Relaxed structures from a DFT study of Si on C's site next to interstitial H in SiC (P63mc); 4H polytype

They can include metastable forms, forms that only their symmetry keeps from distorting, and reference structures, such as a clean host or a free molecule. Many lattices were held, and may come from another functional. Learned potentials proposed many of the starting structures, and made any amorphous part.

A supercell with the defect (47 C, 1 H and 49 Si atoms, charge +1), relaxed in r2SCAN:
97
Lattice="9.2337 5.3311 0 -9.2337 5.3311 0 0 5.3311 10.0772" pbc="T T T"
Si -6.149 5.332 0
Si 3.076 5.333 0
Si -1.595 2.622 1.807
C 1.604 2.659 1.885
C -6.151 5.326 1.892
C 3.073 5.327 1.891
C 6.122 5.285 1.896
C -3.121 5.382 1.883
C 0.026 5.393 1.884
C -4.614 7.995 1.882
C -1.541 8.004 1.892
C 1.544 7.997 1.882
C 4.559 7.993 1.896
C 0.029 10.594 1.883
Si -4.626 4.438 2.536
Si 1.548 4.446 2.528
Si 4.592 4.412 2.523
Si -6.114 7.099 2.52
Si -3.09 7.147 2.524
Si 3.041 7.099 2.522
Si 0.016 7.151 2.519
Si 1.57 9.738 2.523
Si -1.544 9.768 2.535
Si 0.234 1.622 2.604
Si -1.553 4.723 2.608
H -0.572 3.246 2.672
Si 5.919 6.975 2.669
C 1.534 4.435 4.417
C -6.152 7.1 4.412
C -3.081 7.114 4.417
C 0.002 7.114 4.414
C 3.073 7.1 4.414
C -4.624 9.765 4.417
C -1.541 9.778 4.425
C 1.544 9.765 4.415
C 4.616 9.766 4.425
C -1.55 4.481 4.461
C 6.113 7.086 4.501
C 0.028 12.415 4.457
Si 3.074 5.327 5.044
Si -4.624 7.993 5.039
Si -1.539 7.998 5.039
Si 1.544 7.992 5.037
Si 7.688 7.995 5.038
Si 3.077 10.66 5.045
Si -3.1 5.345 5.061
Si 0.013 5.343 5.055
Si -7.678 7.996 5.062
Si 4.589 7.999 5.079
Si -3.09 10.641 5.07
Si 0.007 10.647 5.057
C 0.013 5.329 6.925
C -4.628 7.992 6.918
C -1.536 7.997 6.932
C 1.554 7.992 6.913
C 4.608 8.002 6.95
C -6.155 10.662 6.929
C -3.082 10.663 6.936
C 0.003 10.671 6.924
C 3.075 10.664 6.93
C 6.139 10.661 6.93
C -1.538 13.33 6.923
C 1.546 13.332 6.938
Si -1.54 6.192 7.517
Si -3.106 8.894 7.522
Si 0.036 8.903 7.509
Si 1.544 6.222 7.557
Si -6.155 8.891 7.562
Si 3.077 8.892 7.565
Si 6.153 8.887 7.56
Si -4.623 11.554 7.562
Si -1.539 11.553 7.554
Si 1.543 11.557 7.559
Si 4.609 11.554 7.562
Si 0.003 14.215 7.556
C -1.536 6.189 9.399
C -3.106 8.904 9.401
C 0.064 8.923 9.382
C 0.003 14.216 9.449
C 1.544 6.223 9.453
C -6.15 8.891 9.456
C 3.084 8.892 9.456
C 6.16 8.89 9.454
C -4.618 11.557 9.453
C -1.538 11.557 9.451
C 1.545 11.561 9.452
C 4.614 11.554 9.456
Si -1.5 8.021 9.728
Si 1.558 7.995 10.066
Si 4.622 8.001 10.07
Si -9.222 10.656 10.061
Si -3.079 10.674 10.06
Si 0.007 10.682 10.062
Si 6.149 10.665 10.07
Si -1.536 13.335 10.075
Si 1.545 13.333 10.07
Si 4.614 13.323 10.073

A supercell with the defect (47 C, 1 H and 49 Si atoms, charge +1), relaxed in HSE06:
97
Lattice="9.2337 5.3311 0 -9.2337 5.3311 0 0 5.3311 10.0772" pbc="T T T"
Si -6.149 5.332 0
Si 3.076 5.333 -0.001
Si -1.597 2.619 1.804
C 1.604 2.659 1.886
C -6.151 5.326 1.892
C 3.073 5.327 1.891
C 6.122 5.285 1.897
C -3.12 5.38 1.883
C 0.026 5.393 1.885
C -4.614 7.994 1.882
C -1.541 8.003 1.892
C 1.544 7.996 1.882
C 4.559 7.992 1.896
C 0.028 10.594 1.884
Si -4.626 4.437 2.536
Si 1.547 4.445 2.528
Si 4.591 4.411 2.523
Si -6.113 7.099 2.519
Si -3.091 7.147 2.523
Si 3.04 7.099 2.522
Si 0.016 7.152 2.519
Si 1.57 9.737 2.522
Si -1.545 9.768 2.535
Si 0.238 1.619 2.606
Si -1.553 4.727 2.61
H -0.574 3.246 2.672
Si 5.915 6.973 2.671
C 1.534 4.435 4.418
C -6.153 7.1 4.412
C -3.081 7.113 4.417
C 0.002 7.114 4.414
C 3.074 7.1 4.414
C -4.624 9.765 4.417
C -1.541 9.778 4.426
C 1.544 9.766 4.415
C 4.616 9.766 4.425
C -1.55 4.481 4.462
C 6.113 7.086 4.503
C 0.028 12.416 4.457
Si 3.075 5.327 5.043
Si -4.625 7.992 5.039
Si -1.539 7.998 5.039
Si 1.545 7.992 5.036
Si 7.688 7.995 5.037
Si 3.077 10.66 5.044
Si -3.101 5.345 5.061
Si 0.013 5.343 5.055
Si -7.677 7.996 5.062
Si 4.588 7.999 5.08
Si -3.09 10.641 5.07
Si 0.007 10.647 5.057
C 0.014 5.329 6.925
C -4.628 7.992 6.917
C -1.536 7.997 6.934
C 1.554 7.992 6.912
C -6.155 10.663 6.929
C -3.082 10.664 6.936
C 0.003 10.672 6.924
C 3.075 10.664 6.93
C 6.139 10.661 6.93
C -1.538 13.331 6.923
C 1.546 13.332 6.939
C 4.608 8.002 6.951
Si -1.54 6.191 7.516
Si -3.106 8.894 7.521
Si 0.037 8.903 7.508
Si 1.544 6.223 7.557
Si -6.155 8.891 7.562
Si 3.077 8.893 7.566
Si 6.154 8.887 7.561
Si -4.623 11.554 7.563
Si -1.539 11.553 7.554
Si 1.543 11.557 7.559
Si 4.609 11.554 7.562
Si 0.003 14.215 7.556
C -1.536 6.189 9.399
C -3.106 8.904 9.4
C 0.065 8.924 9.381
C 0.003 14.216 9.449
C 1.544 6.223 9.453
C -6.15 8.891 9.456
C 3.084 8.892 9.456
C 6.16 8.891 9.455
C -4.618 11.557 9.453
C -1.538 11.558 9.451
C 1.545 11.561 9.452
C 4.614 11.554 9.456
Si -1.499 8.022 9.723
Si 1.558 7.995 10.066
Si 4.622 8.001 10.07
Si -9.223 10.657 10.061
Si -3.079 10.674 10.06
Si 0.007 10.683 10.062
Si 6.149 10.666 10.07
Si -1.536 13.335 10.075
Si 1.545 13.333 10.069
Si 4.614 13.323 10.073

A supercell with the defect (47 C, 1 H and 49 Si atoms, charge +1), relaxed in PBEsol:
97
Lattice="9.2337 5.3311 0 -9.2337 5.3311 0 0 5.3311 10.0772" pbc="T T T"
Si -6.15 5.332 0
Si 3.076 5.333 -0.001
Si -1.594 2.623 1.805
C 1.605 2.66 1.884
C -6.152 5.327 1.891
C 3.073 5.327 1.891
C 6.123 5.285 1.895
C -3.126 5.383 1.881
C 0.028 5.394 1.883
C -4.614 7.995 1.881
C -1.541 8.002 1.892
C 1.545 7.996 1.881
C 4.559 7.994 1.895
C 0.027 10.589 1.881
Si -4.627 4.437 2.536
Si 1.546 4.444 2.527
Si 4.591 4.412 2.523
Si -6.113 7.099 2.519
Si -3.091 7.147 2.524
Si 3.041 7.098 2.522
Si 0.016 7.153 2.519
Si 1.57 9.737 2.523
Si -1.545 9.767 2.535
Si 0.239 1.616 2.605
Si -1.556 4.729 2.609
H -0.549 3.254 2.69
Si 5.913 6.971 2.673
C 1.534 4.434 4.416
C -6.153 7.1 4.411
C -3.081 7.113 4.417
C 0.001 7.113 4.414
C 3.075 7.099 4.413
C -4.624 9.765 4.417
C -1.542 9.778 4.426
C 1.543 9.766 4.414
C 4.615 9.765 4.424
C -1.55 4.48 4.463
C 6.114 7.086 4.506
C 0.027 12.416 4.459
Si 3.074 5.327 5.043
Si -4.625 7.992 5.038
Si -1.539 7.998 5.04
Si 1.544 7.991 5.035
Si 7.689 7.995 5.034
Si 3.076 10.66 5.044
Si -3.102 5.345 5.061
Si 0.013 5.343 5.054
Si -7.678 7.996 5.062
Si 4.587 8 5.081
Si -3.09 10.64 5.071
Si 0.006 10.647 5.057
C 0.014 5.329 6.926
C -4.629 7.991 6.917
C -1.536 7.997 6.937
C 1.555 7.991 6.912
C -6.155 10.662 6.928
C -3.082 10.664 6.937
C 0.003 10.672 6.924
C 3.075 10.664 6.93
C 6.137 10.661 6.93
C -1.538 13.331 6.922
C 1.546 13.332 6.939
C 4.608 8.002 6.952
Si -1.541 6.19 7.515
Si -3.107 8.894 7.521
Si 0.037 8.903 7.506
Si 1.544 6.222 7.558
Si -6.155 8.891 7.563
Si 3.076 8.893 7.566
Si 6.154 8.886 7.561
Si -4.623 11.555 7.562
Si -1.54 11.554 7.554
Si 1.542 11.557 7.559
Si 4.608 11.554 7.562
Si 0.002 14.215 7.556
C -1.536 6.186 9.399
C -3.108 8.905 9.402
C 0.068 8.925 9.381
C 0.003 14.215 9.449
C 1.543 6.223 9.453
C -6.15 8.891 9.456
C 3.084 8.892 9.456
C 6.161 8.891 9.454
C -4.619 11.557 9.453
C -1.538 11.557 9.451
C 1.546 11.561 9.451
C 4.614 11.555 9.457
Si -1.499 8.022 9.715
Si 1.558 7.995 10.066
Si 4.622 8.001 10.069
Si -9.223 10.656 10.061
Si -3.08 10.674 10.06
Si 0.007 10.682 10.063
Si 6.149 10.666 10.071
Si -1.536 13.335 10.075
Si 1.546 13.333 10.069
Si 4.615 13.323 10.074

A supercell with the defect (47 C, 1 H and 49 Si atoms, charge +1), relaxed in RPBE:
97
Lattice="9.2337 5.3311 0 -9.2337 5.3311 0 0 5.3311 10.0772" pbc="T T T"
Si -6.15 5.332 0
Si 3.076 5.333 -0.001
Si -1.595 2.622 1.806
C 1.605 2.66 1.883
C -6.152 5.327 1.892
C 3.073 5.327 1.891
C 6.124 5.285 1.895
C -3.125 5.382 1.881
C 0.028 5.394 1.882
C -4.613 7.995 1.881
C -1.541 8.003 1.892
C 1.545 7.996 1.881
C 4.56 7.994 1.895
C 0.026 10.59 1.881
Si -4.626 4.437 2.536
Si 1.546 4.444 2.528
Si 4.591 4.412 2.524
Si -6.113 7.098 2.52
Si -3.09 7.147 2.524
Si 3.041 7.098 2.522
Si 0.015 7.152 2.52
Si 1.57 9.738 2.523
Si -1.545 9.768 2.536
Si 0.237 1.618 2.605
Si -1.555 4.726 2.608
H -0.556 3.252 2.68
Si 5.915 6.973 2.673
C 1.534 4.434 4.416
C -6.153 7.1 4.411
C -3.081 7.113 4.417
C 0.001 7.113 4.414
C 3.075 7.099 4.413
C -4.624 9.765 4.417
C -1.542 9.778 4.425
C 1.543 9.766 4.415
C 4.615 9.765 4.424
C -1.551 4.479 4.463
C 6.114 7.087 4.506
C 0.026 12.416 4.458
Si 3.074 5.327 5.043
Si -4.625 7.992 5.038
Si -1.539 7.998 5.04
Si 1.544 7.992 5.035
Si 7.689 7.995 5.034
Si 3.076 10.66 5.044
Si -3.101 5.345 5.061
Si 0.013 5.343 5.054
Si -7.678 7.996 5.062
Si 4.587 8 5.081
Si -3.09 10.64 5.071
Si 0.006 10.647 5.057
C 0.014 5.329 6.926
C -4.629 7.991 6.917
C -1.536 7.997 6.936
C 1.555 7.991 6.912
C -6.155 10.662 6.929
C -3.082 10.664 6.938
C 0.003 10.672 6.924
C 3.075 10.664 6.93
C 6.138 10.661 6.931
C -1.538 13.331 6.922
C 1.546 13.332 6.939
C 4.608 8.002 6.952
Si -1.54 6.191 7.516
Si -3.107 8.894 7.522
Si 0.036 8.903 7.507
Si 1.544 6.222 7.558
Si -6.155 8.891 7.563
Si 3.076 8.893 7.566
Si 6.154 8.887 7.561
Si -4.623 11.554 7.563
Si -1.54 11.554 7.554
Si 1.542 11.557 7.559
Si 4.608 11.554 7.563
Si 0.002 14.215 7.556
C -1.536 6.186 9.4
C -3.108 8.905 9.402
C 0.068 8.925 9.382
C 0.003 14.216 9.449
C 1.543 6.223 9.453
C -6.15 8.891 9.455
C 3.085 8.892 9.456
C 6.161 8.891 9.454
C -4.619 11.557 9.453
C -1.538 11.557 9.451
C 1.546 11.561 9.451
C 4.615 11.555 9.457
Si -1.499 8.022 9.719
Si 1.558 7.995 10.066
Si 4.623 8.001 10.069
Si -9.223 10.657 10.061
Si -3.079 10.674 10.06
Si 0.007 10.683 10.062
Si 6.149 10.666 10.071
Si -1.536 13.335 10.075
Si 1.545 13.333 10.069
Si 4.615 13.323 10.073
